Relaxed structures from a DFT study of an adlayer of atomic Cl on Si-terminated hexagonal MoSi2(10-11)

They can include metastable forms and reference structures, such as a clean host or a free molecule. Learned potentials proposed many of the starting structures, and made any amorphous part.

A slab (Cl14Mo18Si42), relaxed in rev-vdW-DF2 with the first 27 atoms held:
74
Lattice="10.3614 0 0 -1.1248 10.3002 0 0 0 22.5" pbc="T T F"
Si 4.466 0.665 6
Si 9.451 2.389 6.018
Si 7.545 4.098 6
Si 2.169 5.822 6.018
Si 0.262 7.532 6
Si 5.248 9.255 6.018
Si 1.502 1.751 6.596
Si 4.58 5.184 6.596
Si 7.659 8.617 6.596
Si 7.383 1.099 7.139
Mo 5.476 2.832 7.148
Si 0.1 4.532 7.139
Mo 8.555 6.265 7.148
Si 3.179 7.965 7.139
Mo 1.273 9.699 7.148
Mo 9.818 0.487 7.717
Mo 2.536 3.92 7.717
Mo 5.614 7.354 7.717
Si 3.408 1.566 8.296
Mo 8.417 3.292 8.287
Si 6.487 4.999 8.296
Mo 1.134 6.726 8.287
Si -0.796 8.433 8.296
Mo 4.213 10.159 8.287
Si 0.491 2.657 8.839
Si 3.57 6.09 8.839
Si 6.649 9.524 8.839
Si 1.385 0.388 9.335
Si 4.484 3.792 9.338
Si 7.556 7.21 9.333
Si 6.381 2.099 9.433
Si 9.478 5.54 9.419
Si 2.148 9.002 9.41
Si 8.78 1.436 10.038
Si 4.527 8.333 9.991
Si 1.506 4.886 10.103
Mo 2.393 2.545 10.482
Mo 5.429 5.972 10.469
Mo 8.509 9.398 10.489
Si 7.37 4.313 10.616
Si 0.04 7.698 10.635
Si 4.293 0.811 10.667
Mo 2.503 7.047 11.041
Mo 9.87 3.617 11.147
Mo 6.732 0.183 11.156
Mo 5.311 3.08 11.601
Mo 8.357 6.504 11.598
Si 6.44 8.1 11.597
Mo 1.011 9.971 11.578
Si 0.126 1.211 11.832
Si 3.418 4.725 11.773
Si 7.748 2.435 12.138
Si 0.378 5.915 12.343
Si 3.258 9.189 12.425
Si 4.476 7.073 12.573
Si 0.866 3.295 13.29
Si 2.359 1.426 13.366
Si 8.697 8.139 13.459
Si 9.261 0.09 13.641
Cl 4.558 1.881 13.601
Cl 5.975 10.086 13.674
Si 6.118 4.008 13.848
Cl 7.743 5.405 13.751
Cl 0.31 9.054 13.77
Cl 2.793 4.46 13.976
Cl 0.618 6.304 14.417
Cl 7.61 2.534 14.499
Cl 4.917 6.705 14.553
Cl 3.27 9.237 14.554
Cl 0.091 3.444 15.215
Cl 2.351 1.17 15.473
Cl 8.256 7.697 15.477
Cl 9.496 0.483 15.674
Cl 5.439 4.06 15.841

A slab (Cl15Mo18Si42), relaxed in rev-vdW-DF2 with the first 27 atoms held:
75
Lattice="10.3614 0 0 -1.1248 10.3002 0 0 0 22.5" pbc="T T F"
Si 4.466 0.665 6
Si 9.451 2.389 6.018
Si 7.545 4.098 6
Si 2.169 5.822 6.018
Si 0.262 7.532 6
Si 5.248 9.255 6.018
Si 1.502 1.751 6.596
Si 4.58 5.184 6.596
Si 7.659 8.617 6.596
Si 7.383 1.099 7.139
Mo 5.476 2.832 7.148
Si 0.1 4.532 7.139
Mo 8.555 6.265 7.148
Si 3.179 7.965 7.139
Mo 1.273 9.699 7.148
Mo 9.818 0.487 7.717
Mo 2.536 3.92 7.717
Mo 5.614 7.354 7.717
Si 3.408 1.566 8.296
Mo 8.417 3.292 8.287
Si 6.487 4.999 8.296
Mo 1.134 6.726 8.287
Si -0.796 8.433 8.296
Mo 4.213 10.159 8.287
Si 0.491 2.657 8.839
Si 3.57 6.09 8.839
Si 6.649 9.524 8.839
Si 1.385 0.357 9.319
Si 4.464 3.791 9.319
Si 7.543 7.224 9.319
Si 6.389 2.121 9.416
Si 9.468 5.555 9.416
Si 2.186 8.988 9.416
Si 8.772 1.439 10.076
Si 1.488 4.873 10.076
Si 4.568 8.306 10.077
Mo 2.37 2.518 10.48
Mo 5.448 5.951 10.48
Mo 8.527 9.384 10.48
Si 4.318 0.899 10.601
Si 7.396 4.332 10.6
Si 0.114 7.766 10.6
Mo 6.745 0.205 11.12
Mo 9.824 3.638 11.12
Mo 2.541 7.072 11.119
Mo 5.304 3.158 11.559
Mo 8.383 6.591 11.559
Mo 1.1 10.025 11.559
Si 0.194 1.211 11.736
Si 3.275 4.646 11.734
Si 6.353 8.078 11.736
Si 7.641 2.514 12.189
Si 0.359 5.949 12.189
Si 3.437 9.382 12.189
Si 2.763 1.382 13.433
Si 5.842 4.815 13.435
Si 8.92 8.248 13.434
Cl 0.083 3.324 13.559
Cl 3.163 6.757 13.559
Cl 6.241 10.191 13.56
Si 9.51 0.198 13.658
Cl 4.822 2.026 13.685
Si 2.227 3.632 13.656
Cl 7.902 5.458 13.685
Si 5.307 7.065 13.659
Cl 0.618 8.892 13.685
Cl 7.811 2.588 14.309
Cl 0.53 6.024 14.308
Cl 3.607 9.455 14.308
Cl 2.525 0.913 15.48
Cl 5.606 4.347 15.482
Cl 8.684 7.779 15.481
Cl 9.746 0.67 15.668
Cl 2.463 4.105 15.666
Cl 5.54 7.539 15.669

A slab (Cl15Mo18Si42), relaxed in rev-vdW-DF2 with the first 27 atoms held:
75
Lattice="10.3614 0 0 -1.1248 10.3002 0 0 0 22.5" pbc="T T F"
Si 4.466 0.665 6
Si 9.451 2.389 6.018
Si 7.545 4.098 6
Si 2.169 5.822 6.018
Si 0.262 7.532 6
Si 5.248 9.255 6.018
Si 1.502 1.751 6.596
Si 4.58 5.184 6.596
Si 7.659 8.617 6.596
Si 7.383 1.099 7.139
Mo 5.476 2.832 7.148
Si 0.1 4.532 7.139
Mo 8.555 6.265 7.148
Si 3.179 7.965 7.139
Mo 1.273 9.699 7.148
Mo 9.818 0.487 7.717
Mo 2.536 3.92 7.717
Mo 5.614 7.354 7.717
Si 3.408 1.566 8.296
Mo 8.417 3.292 8.287
Si 6.487 4.999 8.296
Mo 1.134 6.726 8.287
Si -0.796 8.433 8.296
Mo 4.213 10.159 8.287
Si 0.491 2.657 8.839
Si 3.57 6.09 8.839
Si 6.649 9.524 8.839
Si 1.408 0.348 9.363
Si 6.365 2.086 9.373
Si 4.48 3.791 9.36
Si 9.447 5.517 9.382
Si 7.562 7.213 9.364
Si 2.161 8.95 9.383
Si 8.796 1.397 9.934
Si 1.501 4.855 9.975
Si 4.567 8.278 9.976
Si 7.275 4.312 10.549
Si 4.192 0.861 10.554
Mo 2.317 2.541 10.576
Mo 5.381 5.967 10.584
Si -0.008 7.731 10.562
Mo 8.472 9.391 10.581
Mo 6.654 0.165 11.187
Mo 9.723 3.599 11.205
Mo 2.445 7.048 11.193
Si 0.34 1.16 11.592
Si 3.422 4.595 11.609
Si 6.481 8.004 11.603
Mo 5.39 2.996 11.691
Mo 8.444 6.428 11.711
Mo 1.168 9.879 11.707
Si 7.719 2.305 11.983
Si 0.415 5.813 12.075
Si 3.493 9.229 12.068
Si 1.229 3.228 12.784
Si 7.385 10.03 12.767
Si 4.245 6.621 12.864
Cl 5.548 1.052 13.26
Cl 8.594 4.456 13.309
Cl 1.355 7.886 13.279
Si 6.176 4.001 13.897
Si 2.752 0.819 14.019
Cl 8.415 1.455 14.133
Si 8.814 7.567 14.068
Cl 4.167 8.585 14.095
Cl 0.995 4.94 14.178
Cl 3.601 2.707 14.644
Cl 0.852 1.973 14.691
Cl 3.674 5.747 14.723
Cl 6.52 5.912 14.729
Cl 6.973 8.79 14.723
Cl -0.6 9.36 14.748
Cl 6.503 3.069 15.754
Cl 2.157 10.186 15.832
Cl 9.315 6.556 15.856
